Relaxed structures: I4/mmm In(101) on Pm-3m NdB6(111)

13 cells of In(101) on 4 of NdB6(111), with [2-1-2] along [10-1]; the film is strained by −2.2% and −2.8% in the plane and +4.1% along its normal. The learned potential PET-MAD placed the film on the substrate, for up to three pairs of terminations. DFT then relaxed up to 6 Å on each side of the interface, with the rest of the substrate held and the rest of the film rigid, and the same atoms of each slab alone.

The interface (B120In65Nd20), relaxed in r2SCAN+rVV10:
205
Lattice="11.6651 0 0 -5.8326 10.1023 0 0 0 38.4" pbc="T T F"
B 0.806 0.465 7.167
B 5.028 0.463 7.173
B 6.639 0.465 7.167
B 10.861 0.463 7.173
B 2.919 4.123 7.17
B 8.752 4.123 7.17
B -2.11 5.516 7.167
B 2.112 5.514 7.173
B 3.723 5.516 7.167
B 7.944 5.514 7.173
B 0.003 9.175 7.17
B 5.835 9.175 7.17
Nd -0.007 3.367 7.583
Nd 5.826 3.367 7.583
Nd -2.923 8.418 7.583
Nd 2.909 8.418 7.583
B 2.059 1.19 7.912
B 3.775 1.189 7.913
B 7.891 1.19 7.912
B 9.608 1.189 7.913
B 2.917 2.672 7.908
B 8.749 2.672 7.908
B -0.857 6.241 7.912
B 0.859 6.24 7.913
B 4.975 6.241 7.912
B 6.692 6.24 7.913
B 0 7.724 7.908
B 5.833 7.724 7.908
B 2.916 0.687 9.394
B 8.748 0.687 9.394
B 2.05 2.186 9.391
B 3.78 2.185 9.393
B 7.882 2.186 9.391
B 9.613 2.185 9.393
B -0.001 5.738 9.394
B 5.832 5.738 9.394
B -0.867 7.237 9.391
B 0.864 7.236 9.393
B 4.966 7.237 9.391
B 6.696 7.236 9.393
Nd -2.914 5.046 9.947
Nd 2.919 5.046 9.947
Nd -5.83 10.098 9.947
Nd 0.002 10.098 9.947
B -0.879 2.863 10.372
B 0.876 2.863 10.371
B 4.954 2.863 10.372
B 6.708 2.863 10.371
B -0.003 4.383 10.373
B 5.83 4.383 10.373
B -3.795 7.915 10.372
B -2.041 7.914 10.371
B 2.037 7.915 10.372
B 3.792 7.914 10.371
B -2.919 9.434 10.373
B 2.913 9.434 10.373
B 0.001 2.361 11.814
B 5.833 2.361 11.814
B -0.874 3.873 11.814
B 0.872 3.872 11.813
B 4.959 3.873 11.814
B 6.705 3.872 11.813
B -2.916 7.412 11.814
B 2.917 7.412 11.814
B -3.79 8.924 11.814
B -2.044 8.923 11.813
B 2.043 8.924 11.814
B 3.788 8.923 11.813
Nd 2.916 1.684 12.333
Nd 8.749 1.684 12.333
Nd 0 6.735 12.333
Nd 5.833 6.735 12.333
B -0.003 1.014 12.78
B 5.835 1.015 12.779
B -2.04 4.544 12.778
B 2.04 4.544 12.779
B 3.789 4.542 12.779
B 7.873 4.542 12.78
B -2.913 6.06 12.774
B 2.919 6.061 12.777
B -4.962 9.598 12.775
B -0.874 9.6 12.775
B 0.877 9.6 12.779
B 4.952 9.597 12.778
B 0.875 0.499 14.206
B 4.954 0.51 14.203
B 6.712 0.51 14.212
B 10.783 0.51 14.208
B 2.91 4.035 14.213
B 8.75 4.038 14.213
B -2.037 5.557 14.207
B 2.04 5.563 14.205
B 3.795 5.551 14.21
B 7.877 5.561 14.199
B -0.004 9.095 14.207
B 5.827 9.089 14.206
Nd -2.916 8.418 14.734
Nd 0.011 3.376 14.771
Nd 5.827 3.356 14.772
Nd 2.928 8.411 14.767
B 2.041 1.156 15.174
B 3.785 1.165 15.177
B 7.872 1.183 15.192
B 9.624 1.181 15.192
B 2.901 2.684 15.177
B 8.748 2.7 15.195
B -0.878 6.238 15.175
B 0.877 6.248 15.164
B 4.97 6.219 15.166
B 6.721 6.234 15.165
B 5.84 7.742 15.17
B -0.014 7.755 15.172
B 2.914 0.659 16.635
B 8.763 0.673 16.648
B 2.025 2.169 16.617
B 3.781 2.178 16.62
B 9.623 2.198 16.65
B 0.017 5.73 16.61
B 5.853 5.708 16.606
B -0.869 7.243 16.636
B 4.968 7.224 16.614
B 6.72 7.231 16.623
B 0.885 7.255 16.609
B 7.87 2.181 16.653
Nd 5.841 0.021 16.96
Nd 11.617 0.001 16.962
Nd -2.903 5.04 16.963
Nd 2.92 5.049 17.028
B 6.637 2.841 17.539
B -0.849 2.93 17.527
B 0.831 2.881 17.503
B 4.958 2.905 17.511
B 0.044 4.349 17.504
B 5.825 4.316 17.481
B -3.747 7.931 17.509
B -2.083 7.916 17.533
B 2.097 7.939 17.487
B 3.76 7.895 17.51
B -2.912 9.376 17.537
B 2.967 9.373 17.515
In 3.774 2.378 19.744
In 0.09 5.568 19.724
In 4.907 7.328 19.713
In 0.654 2.045 19.785
In 6.565 4.674 19.787
In 1.43 8.43 19.799
In 6.881 1.567 19.939
In -4.464 9.223 19.906
In -1.446 9.432 19.931
In 9.732 0.199 19.961
In 9.49 3.334 19.969
In -2.772 6.635 19.972
In 2.998 5.208 20.395
In 5.821 4.052 22.678
In 3.643 1.712 22.79
In 0.468 2.603 22.765
In -0.46 5.684 22.773
In 4.943 7.234 22.829
In 1.848 7.976 22.781
In 9.962 0.244 22.948
In 6.782 0.984 22.92
In 8.974 3.358 22.948
In -3.647 6.439 22.877
In -1.278 8.741 22.896
In -4.425 9.585 22.936
In 2.685 4.844 23.163
In 5.128 0.639 25.624
In 1.987 1.416 25.624
In -1.153 2.193 25.624
In 7.371 2.97 25.624
In 4.23 3.747 25.624
In 1.09 4.524 25.624
In -2.051 5.301 25.624
In 6.474 6.078 25.624
In 3.333 6.856 25.624
In 0.193 7.633 25.624
In -2.948 8.41 25.624
In 5.576 9.187 25.624
In 2.436 9.964 25.624
In 3.358 0.125 28.39
In 0.218 0.902 28.39
In 8.742 1.679 28.39
In 5.602 2.456 28.39
In 2.461 3.233 28.39
In -0.679 4.01 28.39
In 7.845 4.787 28.39
In 4.705 5.564 28.39
In 1.564 6.342 28.39
In -1.577 7.119 28.39
In 6.948 7.896 28.39
In 3.807 8.673 28.39
In 0.666 9.45 28.39
In 10.1 0.393 31.166
In 6.959 1.17 31.166
In 3.819 1.947 31.166
In 0.678 2.724 31.166
In 9.203 3.502 31.166
In 6.062 4.279 31.166
In 2.922 5.056 31.166
In -0.219 5.833 31.166
In -3.36 6.61 31.166
In 5.165 7.387 31.166
In 2.024 8.164 31.166
In -1.116 8.941 31.166
In -4.257 9.718 31.166

The strained slab of I4/mmm In(101) alone (In65), relaxed in r2SCAN+rVV10:
65
Lattice="11.6651 0 0 -5.8326 10.1023 0 0 0 25.6" pbc="T T F"
In 0.054 0.712 7.276
In 8.582 1.495 7.283
In 5.439 2.275 7.284
In 2.295 3.049 7.28
In -0.842 3.825 7.28
In 7.687 4.601 7.28
In 4.541 5.377 7.278
In 1.4 6.16 7.282
In -1.735 6.937 7.277
In 6.787 7.707 7.277
In 3.644 8.486 7.282
In 0.506 9.271 7.279
In -2.637 10.044 7.28
In 9.866 0.246 10.067
In 6.726 1.024 10.069
In 3.583 1.802 10.067
In 0.443 2.577 10.066
In 8.969 3.355 10.068
In 5.828 4.133 10.068
In 2.686 4.909 10.068
In -0.454 5.686 10.066
In -3.593 6.464 10.066
In 4.93 7.239 10.067
In 1.789 8.019 10.066
In -1.35 8.796 10.066
In -4.492 9.57 10.065
In 4.984 0.49 12.797
In 1.843 1.267 12.797
In 10.368 2.044 12.797
In 7.227 2.821 12.797
In 4.087 3.598 12.797
In 0.946 4.375 12.797
In -2.195 5.152 12.797
In 6.33 5.929 12.797
In 3.189 6.706 12.797
In 0.049 7.484 12.797
In -3.092 8.261 12.797
In 5.433 9.038 12.797
In 2.292 9.815 12.797
In 0.074 0.753 15.563
In 8.598 1.53 15.563
In 5.458 2.307 15.563
In 2.317 3.084 15.563
In -0.823 3.861 15.563
In 7.701 4.638 15.563
In 4.561 5.415 15.563
In 1.42 6.192 15.563
In -1.721 6.97 15.563
In 6.804 7.747 15.563
In 3.663 8.524 15.563
In 0.523 9.301 15.563
In -2.618 10.078 15.563
In 9.956 0.244 18.339
In 6.816 1.021 18.339
In 3.675 1.798 18.339
In 0.534 2.575 18.339
In 9.059 3.352 18.339
In 5.918 4.13 18.339
In 2.778 4.907 18.339
In -0.363 5.684 18.339
In -3.503 6.461 18.339
In 5.021 7.238 18.339
In 1.88 8.015 18.339
In -1.26 8.792 18.339
In -4.401 9.569 18.339
